Relaxed structures: Fm-3m LiI(100) on R-3m KDyS2(0001)

5 cells of LiI(100) on 6 of KDyS2(0001), with [011] along [11-20]; the film is strained by −1.1% and −4.8% in the plane and +2.3% along its normal. The learned potential PET-MAD placed the film on the substrate, for up to three pairs of terminations. DFT then relaxed up to 6 Å on each side of the interface, with the rest of the substrate held and the rest of the film rigid, and the same atoms of each slab alone.

The interface (18 Dy, 35 I, 18 K, 35 Li and 36 S atoms), relaxed in r2SCAN+rVV10:
142
Lattice="-2.0092 3.48 0 -18.0827 -10.44 0 0 0 56" pbc="T T F"
K -16.099 -6.976 6.737
K -10.072 -3.496 6.737
K -4.044 -0.016 6.737
S -18.079 -8.116 8.615
S -14.072 -8.123 8.578
S -12.051 -4.636 8.615
S -8.045 -4.644 8.578
S -6.024 -1.156 8.615
S -2.017 -1.163 8.578
Dy -16.095 -9.291 10.105
Dy -14.05 -5.794 10.059
Dy -10.067 -5.811 10.105
Dy -8.022 -2.314 10.059
Dy -4.04 -2.331 10.105
Dy -1.995 1.166 10.059
S -12.071 -6.968 11.576
S -16.059 -6.95 11.575
S -10.031 -3.47 11.575
S -6.044 -3.488 11.576
S -4.004 0.01 11.575
S -0.016 -0.008 11.576
K -18.083 -8.12 13.707
K -14.064 -8.12 13.707
K -12.055 -4.64 13.707
K -8.037 -4.64 13.707
K -6.028 -1.16 13.707
K -2.009 -1.16 13.707
S -16.074 -9.28 15.862
S -14.064 -5.8 15.862
S -10.046 -5.8 15.862
S -8.037 -2.32 15.862
S -4.018 -2.32 15.862
S -2.009 1.16 15.862
Dy -16.073 -6.96 17.344
Dy -12.055 -6.96 17.344
Dy -10.046 -3.48 17.344
Dy -6.028 -3.48 17.344
Dy -4.018 0 17.344
Dy 0 0 17.344
S -18.083 -8.12 18.827
S -14.064 -8.12 18.827
S -12.055 -4.64 18.827
S -8.037 -4.64 18.827
S -6.028 -1.16 18.827
S -2.009 -1.16 18.827
K -16.074 -9.28 20.981
K -14.064 -5.8 20.981
K -10.046 -5.8 20.981
K -8.037 -2.32 20.981
K -4.018 -2.32 20.981
K -2.009 1.16 20.981
S -18.08 -10.435 23.12
S -16.085 -6.964 23.129
S -12.045 -6.952 23.128
S -10.051 -3.481 23.147
S -6.021 -3.474 23.145
S -4.036 -0.008 23.14
Dy -18.111 -8.133 24.618
Dy -14.048 -8.108 24.596
Dy -12.078 -4.651 24.632
Dy -8.019 -4.627 24.62
Dy -6.05 -1.17 24.645
Dy -1.993 -1.147 24.604
S -16.086 -9.283 26.087
S -14.067 -5.799 26.092
S -10.055 -5.802 26.106
S -8.037 -2.317 26.124
S -4.02 -2.318 26.115
S -2.007 1.164 26.09
K -16.08 -6.956 27.884
K -10.057 -3.482 27.921
K -3.997 0.016 27.92
I -11.464 -6.557 30.892
I -7.911 -4.519 30.876
I -4.226 -2.391 30.895
Li -7.078 -1.717 30.855
I -0.683 -0.339 30.857
I -15.11 -8.679 30.963
Li -18.019 -8.028 31.184
Li -14.22 -5.83 31.172
Li -10.737 -3.818 31.373
Li -3.408 0.408 31.377
Li -11.502 -6.583 33.889
Li -7.849 -4.476 33.945
Li -4.301 -2.427 33.909
Li -0.648 -0.318 33.904
Li -15.109 -8.669 33.951
I -7.081 -1.713 33.993
I -17.936 -7.981 34.054
I -14.303 -5.883 34.058
I -10.686 -3.793 34.12
I -3.467 0.374 34.12
I -15.115 -8.671 37.112
Li -17.927 -7.975 37.112
I -11.498 -6.583 37.112
Li -14.311 -5.887 37.112
I -7.882 -4.495 37.112
Li -10.694 -3.799 37.112
I -4.265 -2.407 37.112
Li -7.078 -1.711 37.112
I -0.649 -0.319 37.112
Li -3.461 0.377 37.112
Li -15.115 -8.671 40.165
I -17.927 -7.975 40.165
Li -11.498 -6.583 40.165
I -14.311 -5.887 40.165
Li -7.882 -4.495 40.165
I -10.694 -3.799 40.165
Li -4.265 -2.407 40.165
I -7.078 -1.711 40.165
Li -0.649 -0.319 40.165
I -3.461 0.377 40.165
I -15.115 -8.671 43.218
Li -17.927 -7.975 43.218
I -11.498 -6.583 43.218
Li -14.311 -5.887 43.218
I -7.882 -4.495 43.218
Li -10.694 -3.799 43.218
I -4.265 -2.407 43.218
Li -7.078 -1.711 43.218
I -0.649 -0.319 43.218
Li -3.461 0.377 43.218
I -17.934 -7.979 46.186
I -14.318 -5.891 46.186
I -10.701 -3.803 46.186
I -7.085 -1.715 46.186
I -3.468 0.373 46.186
Li -15.117 -8.67 46.368
Li -11.501 -6.582 46.368
Li -7.884 -4.494 46.368
Li -4.267 -2.406 46.368
Li -0.651 -0.318 46.368
Li -17.917 -7.971 49.009
Li -14.3 -5.883 49.009
Li -10.684 -3.795 49.009
Li -7.067 -1.707 49.009
Li -3.451 0.381 49.009
I -15.103 -8.67 49.312
I -11.486 -6.582 49.312
I -7.87 -4.494 49.312
I -4.253 -2.406 49.312
I -0.637 -0.318 49.312

The strained slab of Fm-3m LiI(100) alone (35 I and 35 Li atoms), relaxed in r2SCAN+rVV10:
70
Lattice="-2.0092 3.48 0 -18.0827 -10.44 0 0 0 32" pbc="T T F"
I -15.125 -8.672 6.848
I -7.891 -4.493 6.846
I -0.658 -0.319 6.848
I -11.508 -6.582 6.85
I -4.275 -2.406 6.854
Li -17.94 -7.976 7.169
Li -14.323 -5.885 7.17
Li -10.706 -3.795 7.169
Li -7.087 -1.707 7.176
Li -3.474 0.376 7.171
Li -15.12 -8.663 9.777
Li -11.504 -6.575 9.781
Li -7.888 -4.487 9.772
Li -4.265 -2.4 9.791
Li -0.652 -0.307 9.777
I -17.93 -7.974 9.976
I -14.318 -5.88 9.976
I -10.697 -3.797 9.976
I -7.084 -1.705 9.979
I -3.463 0.381 9.979
I -15.127 -8.668 12.953
Li -17.94 -7.972 12.953
I -11.51 -6.58 12.953
Li -14.323 -5.884 12.953
I -7.894 -4.492 12.953
Li -10.707 -3.796 12.953
I -4.277 -2.404 12.953
Li -7.09 -1.708 12.953
I -0.661 -0.316 12.953
Li -3.474 0.38 12.953
Li -15.127 -8.668 16.007
I -17.94 -7.972 16.007
Li -11.51 -6.58 16.007
I -14.323 -5.884 16.007
Li -7.894 -4.492 16.007
I -10.707 -3.796 16.007
Li -4.277 -2.404 16.007
I -7.09 -1.708 16.007
Li -0.661 -0.316 16.007
I -3.474 0.38 16.007
I -15.127 -8.668 19.06
Li -17.94 -7.972 19.06
I -11.51 -6.58 19.06
Li -14.323 -5.884 19.06
I -7.894 -4.492 19.06
Li -10.707 -3.796 19.06
I -4.277 -2.404 19.06
Li -7.09 -1.708 19.06
I -0.661 -0.316 19.06
Li -3.474 0.38 19.06
I -17.946 -7.976 22.028
I -14.33 -5.888 22.028
I -10.713 -3.8 22.028
I -7.097 -1.712 22.028
I -3.48 0.376 22.028
Li -15.129 -8.667 22.21
Li -11.513 -6.579 22.21
Li -7.896 -4.491 22.21
Li -4.28 -2.403 22.21
Li -0.663 -0.315 22.21
Li -17.929 -7.968 24.85
Li -14.312 -5.88 24.85
Li -10.696 -3.792 24.85
Li -7.079 -1.704 24.85
Li -3.463 0.384 24.85
I -15.115 -8.667 25.154
I -11.499 -6.579 25.154
I -7.882 -4.491 25.154
I -4.266 -2.403 25.154
I -0.649 -0.315 25.154
